Relaxed structures from a DFT study of these cases:
- the reaction Al(hfac)* + F* + Hhfac(g) → Al(hfac)2* + HF(g) at a top Al atom (originally bonded to 5 F) on amorphous AlF3
- a top Al atom (originally bonded to 5 F) carrying 2 hfac (the surface has 2 F fewer) on amorphous AlF3
- a top Al atom (originally bonded to 5 F) carrying 1 hfac (the surface has 1 F fewer) on amorphous AlF3
- the reaction Al(hfac)2* + F* → Al vacancy + AlF(hfac)2(g) at a top Al atom (originally bonded to 5 F) on amorphous AlF3
- the reaction Al* + 3 F* → Al vacancy + AlF3(g) at a top Al atom (originally bonded to 5 F) on amorphous AlF3
- the reaction Al* + 3 F* + 2 Hhfac(g) → Al vacancy + AlF(hfac)2(g) + 2 HF(g) at a top Al atom (originally bonded to 5 F) on amorphous AlF3

They can include metastable forms and reference structures, such as a clean host or a free molecule. Learned potentials proposed many of the starting structures, and made any amorphous part.

A slab (Al26C10F88H2O4), relaxed in r2SCAN+rVV10 with the first 46 atoms held:
130
Lattice="11.8 0 0 0 11.8 0 0 0 30" pbc="T T F"
F 4.232 4.825 6
F 7.532 1.779 6.13
F 10.342 5.325 6.443
F 2.016 9.974 6.829
F 7.903 9.888 6.899
Al 4.697 4.267 7.444
F 6.122 3.341 7.53
Al 11.364 5.458 7.707
F 3.71 11.646 7.723
Al 7.35 1.844 7.753
F 1.009 4.67 7.779
F 11.747 7.155 7.963
F 8.115 0.281 8.149
F 3.412 3.431 8.271
Al 2.283 10.611 8.316
F 5.844 1.202 8.478
F 8.47 3.032 8.482
Al 7.776 10.323 8.475
F 5.192 5.487 8.572
F 8.336 5.902 8.649
F 10.634 9.55 8.709
F 6.002 10.549 8.81
F 1.229 0.101 8.916
F 10.462 4.67 9.047
F 7.917 8.578 9.028
F 1.334 9.37 9.172
Al 4.735 11.797 9.189
F 10.519 0.716 9.45
Al 11.653 8.364 9.37
F 3.644 1.397 9.634
Al 8.75 4.389 9.651
F 3.485 10.546 9.693
F 10.215 7.314 9.765
F 1.349 2.265 10.023
F 6.98 4.283 10.031
F 1.316 7.132 9.981
Al 8.42 7.184 9.966
Al 3.026 3.008 10.056
Al 0.193 0.911 10.197
F 8.186 10.702 10.195
F 4.612 3.821 10.345
F 2.213 4.594 10.252
F 6.625 6.798 10.317
F 7.722 1.379 10.414
Al 5.566 5.362 10.387
F 4.015 6.357 10.532
F 5.304 0.188 10.886
F 8.832 5.692 10.906
F 9.293 3.334 11.005
Al 2.278 6.212 11.137
F 11.509 8.985 11.086
F 0.596 11.396 11.304
Al 8.431 0.196 11.371
F 8.599 8.241 11.418
F 11.235 1.882 11.51
F 9.963 11.123 11.747
F 3.252 2.487 11.802
F 0.711 5.876 11.955
F 5.22 9.768 12.047
F 5.902 5.066 12.164
F 2.468 7.537 12.339
F 3.06 5.125 12.442
Al 11.448 10.205 12.367
F 7.099 11.573 12.479
F 8.999 1.356 12.598
Al 10.061 2.767 12.558
F 11.026 4.232 12.604
Al 5.275 11.48 12.607
F 3.423 11.7 12.595
F 5.322 7.319 12.666
F 10.212 6.831 12.776
F 1.38 1.699 13.022
F 7.73 6.629 13.069
F 1.127 9.475 13.07
Al 8.874 8.006 13.177
F 10.186 9.265 13.248
Al 3.168 1.556 13.336
F 4.982 1.313 13.439
Al 11.493 5.746 13.434
F 7.333 9.028 13.397
Al 5.504 8.842 13.595
F 8.941 3.547 13.731
Al 6.165 6.04 13.69
F 11.629 11.421 13.713
F 10.999 2.114 13.998
Al 2.035 8.199 14.045
F 3.759 8.828 13.995
Al 2.949 4.944 14.138
F 0.475 7.194 14.089
F 1.165 4.752 14.228
F 5.48 10.587 14.19
F 3.192 3.182 14.266
F 4.714 5.186 14.397
Al 0.542 1.021 14.471
F 7.214 5.027 14.709
F 10.288 5.391 14.72
F 2.772 6.576 14.726
F 2.383 0.797 14.798
F 5.96 7.519 14.836
O 8.981 7.779 15.012
F 8.807 10.549 15.163
Al 8.853 4.341 15.356
F 1.731 8.907 15.522
F 10.741 9.936 15.943
O 7.781 2.955 15.988
F 0.122 0.953 16.067
C 9.009 8.372 16.123
C 9.424 9.861 16.134
F 6.543 0.441 16.215
O 10.302 3.593 16.311
O 8.561 5.489 16.749
C 8.004 2.14 16.932
C 6.799 1.25 17.252
C 10.277 2.778 17.271
F 9.134 10.46 17.296
C 8.738 7.79 17.357
F 5.713 2.002 17.468
F 0.827 3.138 17.47
C 9.184 1.999 17.644
C 8.482 6.437 17.56
C 11.538 2.776 18.148
H 8.706 8.434 18.22
F 7.002 0.49 18.333
H 9.262 1.292 18.453
F 11.753 1.603 18.738
F 6.84 5.389 18.876
C 8.042 5.975 18.963
F 11.349 3.695 19.121
F 8.909 5.071 19.434
F 7.958 6.975 19.844

A slab (Al26C10F88H2O4), relaxed in r2SCAN+rVV10 with the first 46 atoms held:
130
Lattice="11.8 0 0 0 11.8 0 0 0 30" pbc="T T F"
F 4.232 4.825 6
F 7.532 1.779 6.13
F 10.342 5.325 6.443
F 2.016 9.974 6.829
F 7.903 9.888 6.899
Al 4.697 4.267 7.444
F 6.122 3.341 7.53
Al 11.364 5.458 7.707
F 3.71 11.646 7.723
Al 7.35 1.844 7.753
F 1.009 4.67 7.779
F 11.747 7.155 7.963
F 8.115 0.281 8.149
F 3.412 3.431 8.271
Al 2.283 10.611 8.316
F 5.844 1.202 8.478
F 8.47 3.032 8.482
Al 7.776 10.323 8.475
F 5.192 5.487 8.572
F 8.336 5.902 8.649
F 10.634 9.55 8.709
F 6.002 10.549 8.81
F 1.229 0.101 8.916
F 10.462 4.67 9.047
F 7.917 8.578 9.028
F 1.334 9.37 9.172
Al 4.735 11.797 9.189
F 10.519 0.716 9.45
Al 11.653 8.364 9.37
F 3.644 1.397 9.634
Al 8.75 4.389 9.651
F 3.485 10.546 9.693
F 10.215 7.314 9.765
F 1.349 2.265 10.023
F 6.98 4.283 10.031
F 1.316 7.132 9.981
Al 8.42 7.184 9.966
Al 3.026 3.008 10.056
Al 0.193 0.911 10.197
F 8.186 10.702 10.195
F 4.612 3.821 10.345
F 2.213 4.594 10.252
F 6.625 6.798 10.317
F 7.722 1.379 10.414
Al 5.566 5.362 10.387
F 4.015 6.357 10.532
F 5.305 0.188 10.886
F 8.832 5.691 10.907
F 9.294 3.334 11.005
Al 2.278 6.212 11.137
F 11.51 8.984 11.086
F 0.598 11.396 11.303
Al 8.432 0.195 11.37
F 8.595 8.239 11.421
F 11.236 1.882 11.51
F 9.964 11.123 11.744
F 3.254 2.487 11.802
F 0.711 5.877 11.957
F 5.225 9.767 12.047
F 5.903 5.066 12.164
F 2.467 7.537 12.339
F 3.059 5.124 12.442
Al 11.449 10.206 12.365
F 7.1 11.573 12.48
F 9.001 1.354 12.598
Al 10.062 2.767 12.557
F 11.024 4.232 12.605
Al 5.276 11.478 12.606
F 3.423 11.7 12.593
F 5.327 7.319 12.666
F 10.213 6.833 12.774
F 1.382 1.701 13.02
F 7.732 6.628 13.078
F 1.126 9.475 13.073
Al 8.874 8.007 13.181
F 10.185 9.266 13.245
Al 3.17 1.556 13.334
F 4.983 1.312 13.438
Al 11.491 5.747 13.435
F 7.337 9.03 13.406
Al 5.506 8.841 13.597
F 8.94 3.545 13.73
Al 6.164 6.038 13.692
F 11.629 11.426 13.707
F 11.001 2.117 13.999
Al 2.037 8.198 14.045
F 3.761 8.826 13.994
Al 2.948 4.942 14.138
F 0.474 7.194 14.092
F 1.163 4.751 14.229
F 5.477 10.587 14.189
F 3.191 3.181 14.266
F 4.713 5.184 14.396
Al 0.544 1.023 14.469
F 7.21 5.017 14.708
F 10.283 5.393 14.719
F 2.771 6.574 14.725
F 2.384 0.796 14.796
F 5.958 7.517 14.837
O 8.991 7.778 15.015
F 8.869 10.537 15.199
Al 8.848 4.338 15.354
F 1.738 8.904 15.525
F 10.835 9.919 15.895
O 7.785 2.945 15.989
F 6.538 0.444 16.147
F 0.125 0.952 16.065
C 9.108 8.353 16.13
C 9.527 9.84 16.137
O 10.301 3.6 16.311
O 8.548 5.486 16.748
C 8.027 2.1 16.902
C 6.829 1.199 17.215
C 10.29 2.761 17.25
F 9.284 10.428 17.315
C 8.928 7.757 17.373
F 5.753 1.942 17.501
F 0.837 3.138 17.46
C 9.215 1.946 17.596
C 8.615 6.416 17.579
C 11.545 2.781 18.136
H 8.998 8.387 18.245
F 7.062 0.384 18.25
H 9.308 1.217 18.384
F 11.763 1.624 18.751
C 8.222 5.996 19.011
F 11.34 3.72 19.087
F 6.887 6.068 19.132
F 8.592 4.737 19.253
F 8.768 6.782 19.945
